Relaxed surfaces of HfTi2Nb4Mo (R-3m)

Miller indices refer to the conventional cell with roughly a = 4.6 Å, c = 23.3 Å. A slab's termination, or an adsorbate's site, needn't be the most stable one. Unless it was free, the lattice is the bulk crystal's, which may come from another functional.

A (11-20) slab (5 Hf, 5 Mo, 20 Nb and 10 Ti atoms), relaxed in r2SCAN:
40
Lattice="8.0414 0 0 2.6805 7.6466 0 0 0 24.2854" pbc="T T F"
Hf 0 0 7.467
Nb 5.332 1.195 7.542
Nb 5.39 6.452 7.542
Nb 2.701 1.753 7.582
Nb 8.021 5.893 7.582
Ti 8 3.06 7.726
Mo 5.361 3.823 7.718
Ti 2.722 4.586 7.726
Hf 4.021 0 9.799
Nb 1.353 1.061 9.767
Nb 6.711 1.855 9.79
Ti 4.024 2.947 9.842
Mo 1.34 3.823 9.809
Ti 6.697 4.7 9.842
Nb 4.011 5.791 9.79
Nb 9.369 6.585 9.767
Hf 0 0 12.143
Nb 5.358 1.195 12.143
Nb 2.665 1.759 12.143
Ti 8.034 3.024 12.143
Mo 5.361 3.823 12.143
Ti 2.688 4.622 12.143
Nb 8.056 5.888 12.143
Nb 5.364 6.452 12.143
Ti 4.024 2.947 14.444
Ti 6.697 4.7 14.444
Hf 4.021 0 14.487
Nb 1.353 1.061 14.519
Nb 6.711 1.855 14.496
Mo 1.34 3.823 14.476
Nb 4.011 5.791 14.496
Nb 9.369 6.585 14.519
Ti 8 3.06 16.56
Mo 5.361 3.823 16.567
Ti 2.722 4.586 16.56
Nb 5.332 1.195 16.743
Nb 2.701 1.753 16.704
Nb 8.021 5.893 16.704
Nb 5.39 6.452 16.743
Hf 0 0 16.818

A (01-18) slab (5 Hf, 5 Mo, 20 Nb and 10 Ti atoms), relaxed in r2SCAN:
40
Lattice="4.6427 0 0 0 13.1692 0 0 0 24.6565" pbc="T T F"
Hf 2.321 10.055 7.613
Nb 2.321 0.086 7.699
Ti 0 4.867 7.712
Nb 0 8.285 7.688
Nb 2.321 6.795 7.842
Ti 0 1.81 7.877
Mo 2.321 3.344 7.889
Nb 0 11.866 7.857
Ti 2.321 1.678 9.9
Nb 2.321 4.978 9.869
Nb 0 9.977 9.866
Mo 0 0.124 10.001
Nb 0 3.428 10.039
Hf 0 6.709 10.007
Nb 2.321 8.488 10.097
Ti 2.321 11.709 10.052
Nb 0 1.667 12.164
Ti 0 11.564 12.211
Hf 2.321 3.424 12.328
Nb 2.321 6.692 12.254
Mo 2.321 10.009 12.328
Nb 2.321 0.155 12.402
Ti 0 8.453 12.446
Nb 0 5.181 12.492
Hf 0 0.139 14.649
Nb 0 3.42 14.617
Ti 2.321 8.308 14.604
Nb 2.321 11.529 14.56
Mo 0 6.723 14.655
Nb 2.321 1.87 14.788
Ti 2.321 5.17 14.756
Nb 0 10.04 14.79
Nb 2.321 0.053 16.815
Mo 2.321 3.504 16.768
Ti 0 5.037 16.78
Nb 0 8.151 16.799
Ti 0 1.981 16.944
Nb 2.321 6.762 16.958
Hf 2.321 9.962 17.044
Nb 0 11.732 16.969

A (0001) slab (2 Hf, 2 Mo, 8 Nb and 4 Ti atoms), relaxed in r2SCAN with the first 6 atoms held:
16
Lattice="4.6427 0 0 -2.3214 4.0207 0 0 0 29.1419" pbc="T T F"
Ti 0 2.68 12.144
Nb 0 0 13.329
Nb 2.321 1.34 13.995
Hf 0 2.68 15.147
Nb 0 0 16.298
Nb 2.321 1.34 16.964
Hf 0 0 7.621
Nb 2.321 1.34 8.707
Nb 0 2.68 9.298
Ti 0 0 10.473
Mo 2.321 1.34 11.294
Ti 0 2.68 18.08
Mo 0 0 18.929
Ti 2.321 1.34 19.827
Nb 0 2.68 20.791
Nb 0 0 21.364

A (10-17) slab (10 Hf, 10 Mo, 40 Nb and 20 Ti atoms), relaxed in r2SCAN:
80
Lattice="9.2854 0 0 -2.3214 12.1031 0 0 0 27.7011" pbc="T T F"
Mo 0.003 7.246 7.975
Nb 2.299 11.782 8.103
Nb 6.984 11.772 8.099
Nb 7.039 4.848 8.377
Nb 2.253 4.857 8.381
Hf 0 2.615 8.674
Hf 4.644 2.638 8.675
Ti -0.001 9.845 8.708
Ti 4.641 9.943 8.779
Ti 2.219 7.737 9.078
Ti 7.068 7.737 9.072
Nb 2.318 0.538 9.307
Nb 6.965 0.533 9.301
Nb 4.644 5.356 9.563
Nb -0.001 5.442 9.718
Mo 2.339 10.38 10.084
Mo 6.945 10.378 10.085
Nb 2.319 3.09 10.414
Nb 6.966 3.09 10.42
Nb 4.641 8.074 10.672
Nb -0.002 8.098 10.803
Ti -0.004 0.879 10.977
Ti 4.646 0.877 10.98
Hf 2.376 5.838 11.307
Hf 6.906 5.844 11.301
Ti -0.001 10.943 11.616
Ti 4.641 10.904 11.58
Nb 0.001 3.617 11.913
Nb 4.644 3.611 11.882
Nb 2.331 8.659 12.148
Nb 6.953 8.661 12.141
Mo 2.315 1.393 12.532
Mo 6.97 1.378 12.552
Nb 4.643 6.139 13.058
Nb -0.002 6.169 13.061
Nb 2.316 11.229 13.296
Nb 6.967 11.227 13.296
Ti 2.314 3.94 13.671
Ti 6.971 3.953 13.666
Hf 4.643 8.964 13.845
Hf 0 9.009 13.856
Ti -0.007 1.917 14.035
Ti 4.65 1.93 14.03
Nb 2.327 6.744 14.405
Nb 6.962 6.746 14.405
Nb -0.001 11.834 14.643
Nb 4.645 11.804 14.64
Mo -0.006 4.492 15.149
Mo 4.649 4.477 15.169
Nb 2.312 9.314 15.553
Nb 6.975 9.312 15.56
Nb 2.32 2.259 15.819
Nb 6.963 2.253 15.788
Ti 4.643 7.03 16.085
Ti 0.002 7.069 16.122
Hf 0.058 0.026 16.4
Hf 4.588 0.032 16.394
Ti 2.318 4.992 16.721
Ti 6.968 4.991 16.724
Nb 4.645 9.875 16.898
Nb 0.002 9.899 17.029
Nb -0.002 2.78 17.281
Nb 4.645 2.78 17.287
Mo 2.304 7.593 17.617
Mo 6.984 7.595 17.616
Nb 6.965 0.428 17.983
Nb 2.32 0.514 18.138
Nb -0.001 5.337 18.4
Nb 4.646 5.332 18.395
Ti 2.424 10.236 18.623
Ti 6.86 10.236 18.629
Ti 0.002 8.03 18.922
Hf 2.32 3.232 19.027
Hf 6.965 3.254 19.027
Ti 4.644 8.128 18.993
Nb -0.075 1.022 19.324
Nb 4.711 1.013 19.32
Nb 2.344 6.191 19.598
Nb 6.944 6.201 19.602
Mo 4.639 10.727 19.726

A (01-15) slab (8 Hf, 8 Mo, 32 Nb and 16 Ti atoms), relaxed in r2SCAN:
64
Lattice="9.2854 0 0 2.3214 10.1674 0 0 0 27.0954" pbc="T T F"
Mo 9.28 8.384 7.971
Ti 2.269 7.102 8.236
Ti 7.044 7.097 8.225
Nb 4.64 5.292 8.334
Nb 9.305 5.518 8.323
Nb 2.325 4.083 8.799
Nb 6.951 4.102 8.802
Hf 4.625 2.277 8.946
Hf 9.297 2.27 8.93
Nb 2.317 0.505 9.307
Nb 6.961 0.53 9.378
Nb 2.272 9.322 9.858
Nb 7.012 9.314 9.851
Ti 4.638 7.478 10.113
Ti 9.29 7.502 10.242
Mo 2.345 5.994 10.585
Mo 6.945 5.993 10.569
Ti 9.288 4.447 10.946
Ti 4.64 4.434 10.971
Nb 2.314 2.69 11.136
Nb 6.97 2.691 11.149
Nb 4.618 1.32 11.745
Nb 9.311 1.333 11.722
Hf 4.641 9.725 12.023
Hf 9.288 9.775 12.111
Nb 2.336 8.024 12.336
Nb 6.956 8.027 12.301
Nb 4.636 6.575 12.851
Nb 9.291 6.553 12.884
Ti 2.32 4.808 13.075
Ti 6.966 4.8 13.059
Mo 9.275 3.328 13.531
Mo 4.654 3.325 13.564
Ti 2.323 1.844 14.021
Ti 6.962 1.852 14.036
Nb 4.637 0.099 14.211
Nb 9.292 0.077 14.245
Nb 4.628 8.796 14.759
Nb 9.294 8.792 14.795
Hf 6.961 7.044 14.985
Hf 2.323 7.094 15.072
Nb 4.617 5.319 15.374
Nb 9.31 5.333 15.35
Nb 6.958 3.961 15.947
Nb 2.329 3.963 15.96
Ti 4.64 2.205 16.149
Ti 9.288 2.218 16.125
Mo 2.298 0.658 16.511
Mo 6.983 0.659 16.526
Ti 6.959 9.318 16.853
Ti 2.326 9.341 16.983
Nb 4.692 7.498 17.237
Nb 9.237 7.506 17.245
Nb 6.967 6.122 17.717
Nb 2.325 6.147 17.788
Hf 9.303 4.375 18.15
Hf 4.631 4.382 18.165
Nb 2.318 2.569 18.296
Nb 6.977 2.55 18.293
Nb 4.623 1.135 18.773
Nb 9.288 1.36 18.761
Ti 4.695 9.717 18.86
Ti 9.206 9.722 18.87
Mo 6.97 8.436 19.125

A (11-23) slab (10 Hf, 10 Mo, 40 Nb and 20 Ti atoms), relaxed in r2SCAN:
80
Lattice="8.1028 0 0 2.6602 15.8613 0 0 0 26.1063" pbc="T T F"
Hf 2.659 15.829 7.746
Nb 1.843 2.417 7.94
Nb 3.07 10.322 8.021
Nb 2.602 4.95 8.183
Nb 3.957 12.864 8.201
Ti 4.144 7.478 8.63
Ti 5.438 15.396 8.584
Mo 4.053 2.005 8.82
Mo 5.344 9.96 8.817
Ti 5.158 4.555 9.008
Ti 6.491 12.462 9.073
Nb 6.804 7.024 9.189
Nb 8.191 14.919 9.264
Nb 6.582 1.552 9.448
Nb 7.826 9.449 9.369
Hf 8.178 4.06 9.584
Hf 9.458 11.94 9.622
Nb 1.498 6.523 9.946
Nb 2.792 14.426 10.066
Nb 1.327 1.169 10.229
Nb 2.652 9.084 10.262
Ti 2.804 3.595 10.647
Ti 4.105 11.507 10.655
Mo 4.051 6.092 10.818
Mo 5.387 14.026 10.854
Ti 3.983 0.67 11.146
Ti 5.327 8.604 11.137
Nb 5.503 3.132 11.38
Nb 6.822 11.044 11.396
Nb 6.661 5.671 11.525
Nb 7.952 13.596 11.584
Hf 8.116 8.113 11.89
Hf 6.763 0.192 12.001
Nb 8.286 2.696 12.216
Nb 9.593 10.617 12.247
Nb 1.256 5.213 12.437
Nb 2.576 13.124 12.479
Ti 2.847 7.663 12.809
Ti 4.178 15.607 12.857
Mo 2.721 2.262 13.053
Mo 4.051 10.192 13.053
Ti 3.925 4.777 13.249
Ti 5.256 12.721 13.297
Nb 5.527 7.26 13.627
Nb 6.847 15.171 13.67
Nb 5.259 1.827 13.89
Nb 6.612 9.767 13.859
Hf 6.783 4.331 14.105
Hf 8.09 12.271 14.216
Nb 8.254 6.789 14.523
Nb 9.544 14.713 14.581
Nb 8.043 1.391 14.726
Nb 9.383 9.341 14.71
Ti 1.46 3.853 14.96
Ti 2.775 11.78 14.97
Mo 2.716 6.358 15.252
Mo 4.052 14.292 15.288
Ti 2.638 0.928 15.459
Ti 3.998 8.878 15.451
Nb 5.451 11.3 15.845
Nb 4.116 3.354 15.878
Nb 5.31 5.958 16.04
Nb 6.604 13.861 16.16
Hf 5.368 0.463 16.522
Hf 6.747 8.445 16.485
Nb 6.964 2.971 16.659
Nb 8.379 10.936 16.737
Nb 8.015 5.466 16.842
Nb 9.402 13.36 16.917
Ti 1.611 7.922 17.033
Ti 2.944 15.829 17.098
Mo 1.39 2.518 17.286
Mo 2.759 10.425 17.29
Ti 2.665 4.989 17.522
Ti 3.958 12.907 17.477
Nb 4.146 7.521 17.905
Nb 5.501 15.434 17.923
Nb 5.032 10.063 18.085
Nb 3.599 2.106 18.166
Hf 5.444 4.556 18.36
